Relaxed structures from a DFT study of these cases:
- tetrakis(tert-butoxo)hafnium adsorbed on a full inhibitor layer of ethanol (bound by EtOH → C2H5O* + ½ H2; 4.7 per nm²) on bare Cu(111)
- the reaction Hf(OtBu)4 → C16H35HfO4* + H* (by C-H scission; Hf(OtBu)4 = tetrakis(tert-butoxo)hafnium) at a full inhibitor layer of ethanol (bound by EtOH → C2H5O* + ½ H2; 4.7 per nm²) on bare Cu(111)
- the reaction Hf(OtBu)4 → Hf(OtBu)3* + OtBu* (Hf(OtBu)4 = tetrakis(tert-butoxo)hafnium) at a full inhibitor layer of ethanol (bound by EtOH → C2H5O* + ½ H2; 4.7 per nm²) on bare Cu(111)
- the reaction [C2H5O]* + Hf(OtBu)4 → OtBu* + [C2H5O]Hf(OtBu)3 (Hf(OtBu)4 = tetrakis(tert-butoxo)hafnium) at a full inhibitor layer of ethanol (bound by EtOH → C2H5O* + ½ H2; 4.7 per nm²) on bare Cu(111)
- tetrakis(tert-butoxo)hafnium adsorbed on a full inhibitor layer of ethanol (bound by EtOH → C2H5O* + ½ H2; 4.7 per nm²), less one molecule per cell, on bare Cu(111)
- the reaction [C2H5O]* + Hf(OtBu)4 → OtBu* + [C2H5O]Hf(OtBu)3 (Hf(OtBu)4 = tetrakis(tert-butoxo)hafnium) at a full inhibitor layer of ethanol (bound by EtOH → C2H5O* + ½ H2; 4.7 per nm²), less one molecule per cell, on bare Cu(111)
- the reaction Hf(OtBu)4 → Hf(OtBu)3* + OtBu* (Hf(OtBu)4 = tetrakis(tert-butoxo)hafnium) at a full inhibitor layer of ethanol (bound by EtOH → C2H5O* + ½ H2; 4.7 per nm²), less one molecule per cell, on bare Cu(111)
- the reaction Hf(OtBu)4 → C16H35HfO4* + H* (by C-H scission; Hf(OtBu)4 = tetrakis(tert-butoxo)hafnium) at a full inhibitor layer of ethanol (bound by EtOH → C2H5O* + ½ H2; 4.7 per nm²), less one molecule per cell, on bare Cu(111)

They can include metastable forms and reference structures, such as a clean host or a free molecule. Learned potentials proposed many of the starting structures, and made any amorphous part.

A slab (C28Cu108H66HfO10), relaxed in r2SCAN+rVV10 with the first 54 atoms held:
213
Lattice="13.0813 0 0 -6.5407 11.3288 0 0 0 30" pbc="T T F"
Cu 2.907 0 6
Cu 7.267 0 6
Cu 11.628 0 6
Cu 0.727 1.259 6
Cu 5.087 1.259 6
Cu 9.448 1.259 6
Cu -1.454 2.518 6
Cu 2.907 2.518 6
Cu 7.267 2.518 6
Cu 0.727 3.776 6
Cu 5.087 3.776 6
Cu 9.448 3.776 6
Cu -1.454 5.035 6
Cu 2.907 5.035 6
Cu 7.267 5.035 6
Cu -3.634 6.294 6
Cu 0.727 6.294 6
Cu 5.087 6.294 6
Cu -1.454 7.553 6
Cu 2.907 7.553 6
Cu 7.267 7.553 6
Cu -3.634 8.811 6
Cu 0.727 8.811 6
Cu 5.087 8.811 6
Cu -5.814 10.07 6
Cu -1.453 10.07 6
Cu 2.907 10.07 6
Cu 1.454 0 8.056
Cu 5.814 0 8.056
Cu 10.174 0 8.056
Cu -0.727 1.259 8.056
Cu 3.634 1.259 8.056
Cu 7.994 1.259 8.056
Cu 1.454 2.518 8.056
Cu 5.814 2.518 8.056
Cu 10.174 2.518 8.056
Cu -0.727 3.776 8.056
Cu 3.634 3.776 8.056
Cu 7.994 3.776 8.056
Cu -2.907 5.035 8.056
Cu 1.454 5.035 8.056
Cu 5.814 5.035 8.056
Cu -0.727 6.294 8.056
Cu 3.634 6.294 8.056
Cu 7.994 6.294 8.056
Cu -2.907 7.553 8.056
Cu 1.454 7.553 8.056
Cu 5.814 7.553 8.056
Cu -5.087 8.811 8.056
Cu -0.727 8.811 8.056
Cu 3.634 8.811 8.056
Cu -2.907 10.07 8.056
Cu 1.454 10.07 8.056
Cu 5.814 10.07 8.056
Cu 2.187 1.244 10.094
Cu 6.514 1.248 10.085
Cu 10.897 1.222 10.129
Cu -0.007 2.51 10.064
Cu 4.347 2.496 10.085
Cu 8.737 2.492 10.117
Cu 2.184 3.746 10.095
Cu 6.541 3.78 10.09
Cu 10.88 3.779 10.089
Cu -0.033 5.023 10.106
Cu 4.349 5.036 10.082
Cu 8.703 5.024 10.124
Cu -2.192 6.287 10.141
Cu 2.166 6.28 10.059
Cu 6.535 6.281 10.103
Cu -0.011 7.542 10.11
Cu 4.364 7.549 10.114
Cu 8.707 7.519 10.126
Cu -2.175 8.794 10.083
Cu 2.162 8.812 10.135
Cu 6.533 8.788 10.109
Cu -0.006 10.043 10.095
Cu -4.367 10.08 10.118
Cu 4.36 10.06 10.131
Cu -2.183 11.31 10.122
Cu 2.183 11.31 10.082
Cu 6.517 11.308 10.107
Cu 7.244 0.011 12.053
Cu 0.72 1.292 12.066
Cu -1.422 2.517 12.066
Cu 7.244 2.505 12.099
Cu 9.392 3.703 12.14
Cu 0.735 3.769 12.112
Cu 5.065 3.766 12.066
Cu 2.884 5.027 12.104
Cu 0.746 6.253 12.103
Cu 5.013 6.254 12.14
Cu 2.873 7.504 12.107
Cu -3.641 8.792 12.082
Cu -5.746 10.06 12.126
Cu -1.473 10.1 12.119
Cu 11.656 0.052 12.243
Cu 5.145 1.278 12.168
Cu 9.412 1.273 12.17
Cu 2.87 2.569 12.164
Cu -1.376 5.008 12.184
Cu 7.222 4.969 12.189
Cu 9.434 6.305 12.205
Cu -1.477 7.506 12.167
Cu 7.301 7.552 12.166
Cu 5.019 8.74 12.164
Cu 0.753 8.774 12.198
Cu 2.849 10.006 12.162
Cu -3.662 11.29 12.18
O 3.652 1.298 13.533
O 10.205 4.878 13.517
O -0.824 8.847 13.533
O 5.925 9.94 13.5
O 6.454 6.375 13.555
O 3.274 11.299 13.607
H 10.558 2.474 14.604
H 1.038 0.339 14.705
H 5.819 2.25 14.746
H -0.998 3.383 14.688
H 1.862 4.372 14.735
H 0.944 6.651 14.686
H -3.177 8.533 14.694
H 1.637 9.474 14.71
H 4.543 4.952 14.766
H -2.832 10.26 14.774
C 3.762 1.654 14.911
C 10.301 4.59 14.927
C 5.996 6.529 14.893
H 5.257 7.342 14.917
C -1.084 9.003 14.927
C 6.188 10.036 14.894
C 2.746 11.309 14.925
H 8.399 0.631 14.964
H 12.448 0.84 15.007
H 3.362 2.665 15.046
H 8.383 3.612 14.985
C 11.077 3.294 15.111
H -1.079 5.888 15.093
H 2.653 6.723 15.086
C -2.548 9.287 15.184
H 6.945 9.288 15.163
C 0.126 0.095 15.261
H 5.597 0.584 15.29
H 8.328 5.363 15.261
H -0.469 9.825 15.311
C 5.201 1.599 15.372
H 6.119 4.439 15.389
C 5.384 5.245 15.405
H 3.25 9.254 15.384
H 5.268 9.794 15.442
C 2.379 9.915 15.383
H 3.139 0.973 15.506
C 8.89 4.452 15.471
C 1.678 6.385 15.466
H -2.63 6.666 15.452
H 6.839 6.839 15.527
H -0.762 8.098 15.45
H 10.038 0.415 15.601
C -2.05 5.752 15.576
C 1.685 4.888 15.686
H 0.722 4.554 16.08
H 11.166 3.04 16.172
H 0.341 0.165 16.331
H -2.76 9.274 16.256
H 5.288 1.929 16.411
H 2.47 4.605 16.391
H 5.018 5.367 16.427
H 1.954 9.947 16.391
H 8.901 4.281 16.551
H -1.892 5.58 16.643
O 1.373 7.071 16.645
H 4.383 7.769 17.168
H 7.021 0.463 17.369
H -1.969 11.133 17.477
H 4.137 10.233 17.677
H -0.466 4.368 18.245
C 4.758 7.609 18.182
H 5.848 7.684 18.165
O -0.146 9.378 18.219
C 7.085 0.327 18.45
Hf 1.066 7.859 18.358
H 4.484 6.599 18.496
C -1.876 10.985 18.553
H 8.104 0.02 18.7
C 4.495 10.051 18.692
H 5.576 10.203 18.711
H 6.882 1.285 18.933
H 1.948 4.57 18.873
H -2.569 10.198 18.856
C -0.447 10.587 18.906
H 4.383 0.584 19.057
O 2.733 8.488 19.081
C 4.141 8.633 19.13
C -0.75 4.415 19.298
H -1.732 4.887 19.372
H 4.029 10.778 19.36
O 0.317 6.535 19.547
H -0.823 3.395 19.683
C 1.669 4.601 19.929
C 0.283 5.224 20.08
H 1.693 3.582 20.322
C -0.315 10.344 20.408
H 2.408 5.197 20.469
C 4.591 8.384 20.565
H 5.674 8.487 20.657
H -0.986 9.541 20.717
H 0.711 10.056 20.654
H 4.309 7.377 20.878
H -0.56 11.242 20.98
H 4.114 9.1 21.235
C -0.107 5.324 21.551
H -1.088 5.791 21.646
H -0.142 4.337 22.016
H 0.619 5.936 22.089

A slab (C28Cu108H66HfO10), relaxed in r2SCAN+rVV10 with the first 54 atoms held:
213
Lattice="13.0813 0 0 -6.5407 11.3288 0 0 0 30" pbc="T T F"
Cu 2.907 0 6
Cu 7.267 0 6
Cu 11.628 0 6
Cu 0.727 1.259 6
Cu 5.087 1.259 6
Cu 9.448 1.259 6
Cu -1.454 2.518 6
Cu 2.907 2.518 6
Cu 7.267 2.518 6
Cu 0.727 3.776 6
Cu 5.087 3.776 6
Cu 9.448 3.776 6
Cu -1.454 5.035 6
Cu 2.907 5.035 6
Cu 7.267 5.035 6
Cu -3.634 6.294 6
Cu 0.727 6.294 6
Cu 5.087 6.294 6
Cu -1.454 7.553 6
Cu 2.907 7.553 6
Cu 7.267 7.553 6
Cu -3.634 8.811 6
Cu 0.727 8.811 6
Cu 5.087 8.811 6
Cu -5.814 10.07 6
Cu -1.453 10.07 6
Cu 2.907 10.07 6
Cu 1.454 0 8.056
Cu 5.814 0 8.056
Cu 10.174 0 8.056
Cu -0.727 1.259 8.056
Cu 3.634 1.259 8.056
Cu 7.994 1.259 8.056
Cu 1.454 2.518 8.056
Cu 5.814 2.518 8.056
Cu 10.174 2.518 8.056
Cu -0.727 3.776 8.056
Cu 3.634 3.776 8.056
Cu 7.994 3.776 8.056
Cu -2.907 5.035 8.056
Cu 1.454 5.035 8.056
Cu 5.814 5.035 8.056
Cu -0.727 6.294 8.056
Cu 3.634 6.294 8.056
Cu 7.994 6.294 8.056
Cu -2.907 7.553 8.056
Cu 1.454 7.553 8.056
Cu 5.814 7.553 8.056
Cu -5.087 8.811 8.056
Cu -0.727 8.811 8.056
Cu 3.634 8.811 8.056
Cu -2.907 10.07 8.056
Cu 1.454 10.07 8.056
Cu 5.814 10.07 8.056
Cu 2.186 1.242 10.096
Cu 6.528 1.233 10.127
Cu 10.903 1.231 10.1
Cu -0.01 2.51 10.068
Cu 4.35 2.494 10.087
Cu 8.723 2.522 10.089
Cu 2.185 3.746 10.099
Cu 6.538 3.782 10.092
Cu 10.882 3.785 10.093
Cu -0.028 5.018 10.101
Cu 4.353 5.033 10.086
Cu 8.705 5.031 10.129
Cu -2.187 6.289 10.129
Cu 2.166 6.274 10.058
Cu 6.54 6.283 10.1
Cu 4.37 7.546 10.115
Cu -0.007 7.552 10.134
Cu -2.182 8.791 10.086
Cu 2.174 8.8 10.089
Cu 6.537 8.793 10.111
Cu -4.366 10.063 10.147
Cu 0.004 10.059 10.117
Cu 4.354 10.058 10.122
Cu -2.183 11.316 10.108
Cu 2.169 11.311 10.082
Cu 6.534 11.305 10.087
Cu 8.717 7.541 10.152
Cu 0.701 1.288 12.069
Cu 9.448 1.267 12.081
Cu -1.44 2.506 12.082
Cu 7.26 2.517 12.107
Cu 0.732 3.759 12.117
Cu 5.066 3.762 12.076
Cu 2.887 5.011 12.111
Cu 0.746 6.243 12.115
Cu 2.893 7.481 12.08
Cu -1.43 10.087 12.087
Cu 2.922 10.063 12.117
Cu 7.258 0.065 12.183
Cu 11.593 0.064 12.173
Cu 5.135 1.278 12.173
Cu 2.874 2.559 12.174
Cu 9.401 3.693 12.16
Cu -1.372 5.006 12.178
Cu 7.223 4.971 12.19
Cu 5.024 6.245 12.152
Cu 9.432 6.29 12.18
Cu -1.417 7.506 12.185
Cu 7.279 7.555 12.158
Cu 0.741 8.707 12.173
Cu 5.01 8.746 12.161
Cu -3.658 8.794 12.178
Cu -5.788 10.069 12.155
Cu -3.694 11.31 12.16
O 3.644 1.226 13.535
O 10.202 4.922 13.508
O -2.137 8.913 13.533
O 5.793 10.044 13.494
O 1.446 10.053 13.493
O 6.46 6.404 13.576
H 0.959 6.606 14.584
H 10.52 2.566 14.696
H -1.028 3.459 14.746
H 9.8 0.198 14.774
H 5.524 2.579 14.795
H -4.223 9.98 14.814
H 0.776 0.42 14.904
C 3.665 1.516 14.931
H 1.912 4.359 14.857
C 10.288 4.695 14.931
H 4.557 5.037 14.865
C 5.985 6.645 14.895
H 5.238 7.451 14.858
C -2.201 9.277 14.909
C 1.652 10.104 14.904
C 5.882 10.139 14.912
H 8.213 0.929 15.044
H 12.175 0.947 15.004
H 8.353 3.749 14.997
H -1.776 10.281 15.028
H 3.028 2.388 15.121
H -1.083 5.994 15.062
H 2.641 6.745 15.074
C 11.046 3.399 15.172
H 8.322 5.504 15.222
H -4.084 8.274 15.23
H 2.28 9.251 15.192
C 8.849 0.077 15.304
C 12.881 0.186 15.341
H 5.703 0.897 15.3
H 6.581 9.374 15.27
H 4.896 9.912 15.337
C 5.076 1.788 15.403
C 1.65 6.414 15.422
H -2.635 6.786 15.353
C -3.636 9.259 15.39
H 0.686 9.982 15.409
H 3.23 0.67 15.477
C 8.869 4.593 15.466
C 5.375 5.4 15.497
C -2.061 5.88 15.535
H 6.818 7.003 15.517
H -1.572 8.594 15.491
H 6.12 4.608 15.581
C 1.672 4.938 15.755
H 0.694 4.615 16.12
H 11.13 3.191 16.243
H 9.043 0.101 16.38
H -0.117 0.242 16.431
H 5.084 2.104 16.45
H 2.421 4.725 16.523
H 4.979 5.611 16.494
O 1.264 7.185 16.523
H -3.705 9.51 16.451
H 8.866 4.451 16.55
H -1.921 5.76 16.613
H 3.954 7.895 17.029
H -2.025 11.114 17.42
H 6.877 0.707 17.571
H 3.972 9.56 17.633
H 5.44 8.57 17.724
C 4.35 8.55 17.81
O -0.092 9.51 18.138
H -0.89 4.139 18.304
Hf 0.829 7.803 18.277
C -1.994 10.896 18.489
C 6.885 0.471 18.636
H 3.991 5.963 18.683
H -2.625 10.027 18.684
H 7.911 0.238 18.931
C -0.559 10.603 18.914
H 4.14 0.424 19.032
H -2.324 4.937 18.974
H 6.555 1.352 19.192
C -1.39 4.434 19.229
O -0.234 6.516 19.238
O 2.488 8.047 19.226
C 3.907 8.06 19.186
H 1.334 4.389 19.424
C 4.401 6.639 19.437
H 5.491 6.587 19.392
H -1.624 3.533 19.8
C -0.491 5.371 20.029
H 4.016 10.011 20.095
C 0.84 4.696 20.349
C 4.398 9.005 20.276
H 5.489 9.046 20.295
H 4.076 6.294 20.42
C -0.505 10.219 20.391
H -1.119 9.333 20.572
H 0.525 9.996 20.685
H 1.495 5.392 20.877
H 0.695 3.811 20.973
H -0.873 11.027 21.027
H -2.118 6.34 21.064
C -1.186 5.827 21.308
H 4.043 8.67 21.252
H -0.544 6.52 21.856
H -1.415 4.978 21.955

A slab (C12Cu108H30O6), relaxed in r2SCAN+rVV10 with the first 54 atoms held:
156
Lattice="13.0813 0 0 -6.5407 11.3288 0 0 0 25" pbc="T T F"
Cu 2.907 0 6
Cu 7.267 0 6
Cu 11.628 0 6
Cu 0.727 1.259 6
Cu 5.087 1.259 6
Cu 9.448 1.259 6
Cu -1.454 2.518 6
Cu 2.907 2.518 6
Cu 7.267 2.518 6
Cu 0.727 3.776 6
Cu 5.087 3.776 6
Cu 9.448 3.776 6
Cu -1.454 5.035 6
Cu 2.907 5.035 6
Cu 7.267 5.035 6
Cu -3.634 6.294 6
Cu 0.727 6.294 6
Cu 5.087 6.294 6
Cu -1.454 7.553 6
Cu 2.907 7.553 6
Cu 7.267 7.553 6
Cu -3.634 8.811 6
Cu 0.727 8.811 6
Cu 5.087 8.811 6
Cu -5.814 10.07 6
Cu -1.453 10.07 6
Cu 2.907 10.07 6
Cu 1.454 0 8.056
Cu 5.814 0 8.056
Cu 10.174 0 8.056
Cu -0.727 1.259 8.056
Cu 3.634 1.259 8.056
Cu 7.994 1.259 8.056
Cu 1.454 2.518 8.056
Cu 5.814 2.518 8.056
Cu 10.174 2.518 8.056
Cu -0.727 3.776 8.056
Cu 3.634 3.776 8.056
Cu 7.994 3.776 8.056
Cu -2.907 5.035 8.056
Cu 1.454 5.035 8.056
Cu 5.814 5.035 8.056
Cu -0.727 6.294 8.056
Cu 3.634 6.294 8.056
Cu 7.994 6.294 8.056
Cu -2.907 7.553 8.056
Cu 1.454 7.553 8.056
Cu 5.814 7.553 8.056
Cu -5.087 8.811 8.056
Cu -0.727 8.811 8.056
Cu 3.634 8.811 8.056
Cu -2.907 10.07 8.056
Cu 1.454 10.07 8.056
Cu 5.814 10.07 8.056
Cu 2.183 1.24 10.097
Cu 6.531 1.241 10.131
Cu 10.906 1.231 10.112
Cu -0.016 2.508 10.076
Cu 4.344 2.497 10.09
Cu 8.72 2.507 10.07
Cu 2.171 3.743 10.106
Cu 6.536 3.783 10.09
Cu 10.89 3.77 10.073
Cu -0.008 5.023 10.082
Cu 4.35 5.036 10.086
Cu 8.696 5.022 10.099
Cu -2.176 6.294 10.092
Cu 2.158 6.284 10.09
Cu 6.533 6.284 10.103
Cu -0.002 7.548 10.147
Cu 4.352 7.54 10.139
Cu 8.711 7.555 10.122
Cu -2.179 8.802 10.091
Cu 2.174 8.796 10.105
Cu 6.532 8.788 10.111
Cu 0.003 10.063 10.119
Cu 4.358 10.056 10.122
Cu -2.177 11.315 10.113
Cu 2.175 11.318 10.089
Cu 6.534 11.303 10.089
Cu -4.363 10.06 10.155
Cu 0.692 1.286 12.071
Cu 9.455 1.306 12.1
Cu 7.291 2.538 12.106
Cu 11.615 2.537 12.128
Cu 0.693 3.753 12.123
Cu 5.084 3.763 12.07
Cu 9.451 3.761 12.131
Cu -1.474 4.991 12.117
Cu 2.888 4.99 12.088
Cu 0.69 6.21 12.149
Cu 9.464 6.231 12.089
Cu -1.422 10.098 12.12
Cu 2.935 10.074 12.109
Cu 7.268 0.08 12.178
Cu 11.597 0.079 12.179
Cu 5.148 1.287 12.166
Cu 2.861 2.561 12.182
Cu 7.293 4.977 12.2
Cu 5.023 6.235 12.168
Cu -1.463 7.467 12.172
Cu 2.882 7.487 12.155
Cu 7.302 7.545 12.153
Cu 0.715 8.728 12.169
Cu 5.022 8.733 12.159
Cu -3.66 8.777 12.19
Cu -5.784 10.061 12.16
Cu -3.685 11.297 12.159
O 3.638 1.231 13.497
O 6.502 6.316 13.531
O -2.11 8.839 13.497
O 5.771 10.032 13.471
O 1.474 10.075 13.465
H 0.909 6.105 13.893
H 2.347 7.268 13.989
H 2.953 4.996 14.501
H 9.783 0.361 14.689
C 1.599 6.669 14.735
H 0.803 0.292 14.917
H 8.155 1.005 14.945
C 3.712 1.267 14.925
H 5.263 4.362 14.871
C 6.358 6.212 14.946
H -3.022 6.745 14.907
C -2.095 8.69 14.926
C 5.872 10.056 14.895
C 1.716 10.178 14.876
H 5.572 0.191 15.009
H 5.749 1.95 15.012
H -4.158 8.103 15.034
H 12.221 0.867 15.079
H 7.014 4.168 15.073
C 8.839 0.198 15.223
H -1.105 8.329 15.223
H 6.556 9.256 15.203
H 2.387 9.364 15.165
H 3.092 0.456 15.325
H 3.283 2.216 15.272
C 2.437 5.529 15.314
H 5.506 6.832 15.252
H 4.884 9.835 15.315
C 12.913 0.072 15.37
C 5.143 1.123 15.388
C 6.15 4.774 15.362
H 7.261 6.617 15.418
C -3.18 7.731 15.357
H -2.266 9.678 15.369
H 0.771 10 15.395
O 0.926 7.392 15.525
H 1.789 4.833 15.849
H 3.176 5.933 16.008
H 9.038 0.266 16.296
H 6.013 4.696 16.444
H -3.186 7.616 16.444
H 13.023 0.086 16.457
H 5.202 1.114 16.48

A slab (C28Cu108H66HfO10), relaxed in r2SCAN+rVV10 with the first 54 atoms held:
213
Lattice="13.0813 0 0 -6.5407 11.3288 0 0 0 30" pbc="T T F"
Cu 2.907 0 6
Cu 7.267 0 6
Cu 11.628 0 6
Cu 0.727 1.259 6
Cu 5.087 1.259 6
Cu 9.448 1.259 6
Cu -1.454 2.518 6
Cu 2.907 2.518 6
Cu 7.267 2.518 6
Cu 0.727 3.776 6
Cu 5.087 3.776 6
Cu 9.448 3.776 6
Cu -1.454 5.035 6
Cu 2.907 5.035 6
Cu 7.267 5.035 6
Cu -3.634 6.294 6
Cu 0.727 6.294 6
Cu 5.087 6.294 6
Cu -1.454 7.553 6
Cu 2.907 7.553 6
Cu 7.267 7.553 6
Cu -3.634 8.811 6
Cu 0.727 8.811 6
Cu 5.087 8.811 6
Cu -5.814 10.07 6
Cu -1.453 10.07 6
Cu 2.907 10.07 6
Cu 1.454 0 8.056
Cu 5.814 0 8.056
Cu 10.174 0 8.056
Cu -0.727 1.259 8.056
Cu 3.634 1.259 8.056
Cu 7.994 1.259 8.056
Cu 1.454 2.518 8.056
Cu 5.814 2.518 8.056
Cu 10.174 2.518 8.056
Cu -0.727 3.776 8.056
Cu 3.634 3.776 8.056
Cu 7.994 3.776 8.056
Cu -2.907 5.035 8.056
Cu 1.454 5.035 8.056
Cu 5.814 5.035 8.056
Cu -0.727 6.294 8.056
Cu 3.634 6.294 8.056
Cu 7.994 6.294 8.056
Cu -2.907 7.553 8.056
Cu 1.454 7.553 8.056
Cu 5.814 7.553 8.056
Cu -5.087 8.811 8.056
Cu -0.727 8.811 8.056
Cu 3.634 8.811 8.056
Cu -2.907 10.07 8.056
Cu 1.454 10.07 8.056
Cu 5.814 10.07 8.056
Cu 8.719 0.003 10.089
Cu 6.511 1.247 10.087
Cu 10.894 1.229 10.121
Cu 2.17 1.257 10.102
Cu 4.346 2.503 10.092
Cu 8.72 2.511 10.088
Cu 10.882 3.75 10.09
Cu 2.179 3.778 10.139
Cu 6.527 3.786 10.125
Cu -0.005 5.017 10.074
Cu 4.345 5.011 10.105
Cu 8.718 5.012 10.132
Cu -2.201 6.304 10.129
Cu 2.173 6.269 10.081
Cu 6.534 6.284 10.106
Cu -0.005 7.53 10.121
Cu 8.704 7.532 10.077
Cu 4.378 7.575 10.084
Cu -2.171 8.801 10.084
Cu 2.164 8.78 10.104
Cu -0.008 10.043 10.077
Cu 4.357 10.049 10.077
Cu -4.381 10.074 10.089
Cu 6.529 11.316 10.101
Cu -0.018 2.51 10.155
Cu 6.529 8.797 10.168
Cu -2.187 11.316 10.15
Cu -3.633 8.792 12.03
Cu 0.685 1.271 12.141
Cu 2.869 2.524 12.124
Cu 7.258 2.486 12.078
Cu -1.483 5.017 12.061
Cu 0.696 6.294 12.106
Cu 5.086 6.317 12.099
Cu 2.933 7.563 12.107
Cu 7.24 7.571 12.149
Cu -1.455 10.084 12.148
Cu 2.873 10.052 12.07
Cu -3.585 11.301 12.149
Cu 0.718 11.325 12.08
Cu 5.043 11.27 12.119
Cu 5.129 1.225 12.201
Cu 9.383 1.174 12.154
Cu 11.639 2.488 12.181
Cu 0.665 3.726 12.173
Cu 5.11 3.773 12.158
Cu 9.415 3.779 12.165
Cu 7.224 4.968 12.193
Cu 2.977 5.075 12.217
Cu -3.595 6.284 12.172
Cu -1.491 7.496 12.19
Cu 0.792 8.797 12.15
Cu 7.287 10.027 12.16
Cu 5.06 8.85 12.309
H 3.742 6.417 13.098
O 1.503 0.093 13.536
O 10.117 2.434 13.523
O 1.401 5.016 13.506
O 7.991 6.305 13.531
O -0.68 8.804 13.52
O 4.289 2.523 13.557
C 5.223 9.937 14.046
H 5.109 11.047 14.057
H 6.274 9.795 14.323
H 2.556 8.775 14.414
H 2.595 10.522 14.725
H -0.655 6.057 14.755
H -2.1 10.658 14.833
C 1.576 0.28 14.944
H 7.991 1.518 14.885
C 10.011 2.263 14.933
H 1.191 2.394 14.86
H 5.927 4.187 14.86
C 1.331 5.271 14.9
C 8.098 6.545 14.929
C -0.646 9.092 14.912
C 4.468 2.613 14.966
H -2.84 6.681 14.972
H 4.698 7.359 14.955
H 8.11 3.266 15.132
H 4.272 4.759 15.089
H 1.838 6.226 15.105
H 7.957 7.62 15.109
H -2.795 9.059 15.131
C 2.908 9.545 15.11
H 0.182 9.786 15.103
H 2.63 0.368 15.231
H 10.464 1.304 15.212
H -0.25 1.413 15.158
H -0.589 4.347 15.201
H 9.621 5.051 15.24
H 5.177 1.834 15.281
C 4.415 9.486 15.278
C 0.814 1.511 15.385
C 8.568 2.305 15.384
H 10.593 3.051 15.425
C 4.982 3.978 15.371
H 1.879 4.484 15.435
C -0.11 5.319 15.351
H 7.284 6.018 15.442
C -1.948 9.712 15.363
H -5.368 10.72 15.448
H 3.51 2.408 15.46
C 9.446 6.107 15.457
H -0.437 8.165 15.463
C 4.852 8.101 15.741
H 5.913 8.119 16
H 2.427 9.382 16.079
O 4.736 10.415 16.317
H -0.19 5.59 16.407
H -1.941 9.909 16.438
H 0.927 1.663 16.464
H 8.505 2.152 16.465
H 5.149 4.026 16.452
H -3.57 6.262 16.538
H 4.282 7.806 16.626
H -4.522 9.194 17.019
H -1.913 3.978 17.461
H 2.881 0.168 17.57
H -0.308 3.469 18.002
C -4.566 8.964 18.085
Hf 5.149 10.965 18.106
O 11.094 1.474 18.309
C -1.306 3.756 18.34
H 7.708 8.246 18.252
H -3.621 8.498 18.374
H 1.944 8.717 18.511
O -6.046 10.8 18.459
H 9.119 3.182 18.646
C -3.721 11.265 18.635
H 3.151 7.464 18.842
H -1.223 4.664 18.943
C -4.821 10.238 18.888
H -2.75 10.888 18.963
C 11.143 2.622 19.139
H 2.602 0.858 19.178
C 2.476 8.187 19.304
O 4.197 9.837 19.328
C 9.716 2.983 19.537
H 1.748 7.644 19.909
H 1.834 10.776 19.968
H -0.086 2.018 20.075
H 9.258 2.155 20.082
H 9.699 3.872 20.171
C 3.267 9.175 20.158
C -1.098 2.304 20.374
C -4.937 9.921 20.376
H 7.325 9.219 20.546
H 4.726 7.72 20.799
H -4.014 9.48 20.758
C 2.338 10.224 20.763
H 11.537 1.473 20.927
H -5.143 10.835 20.938
H -1.031 3.164 21.044
C 4.042 8.442 21.248
H 1.582 9.76 21.4
H 2.912 10.932 21.364
H 4.627 9.154 21.834
H 3.365 7.911 21.92
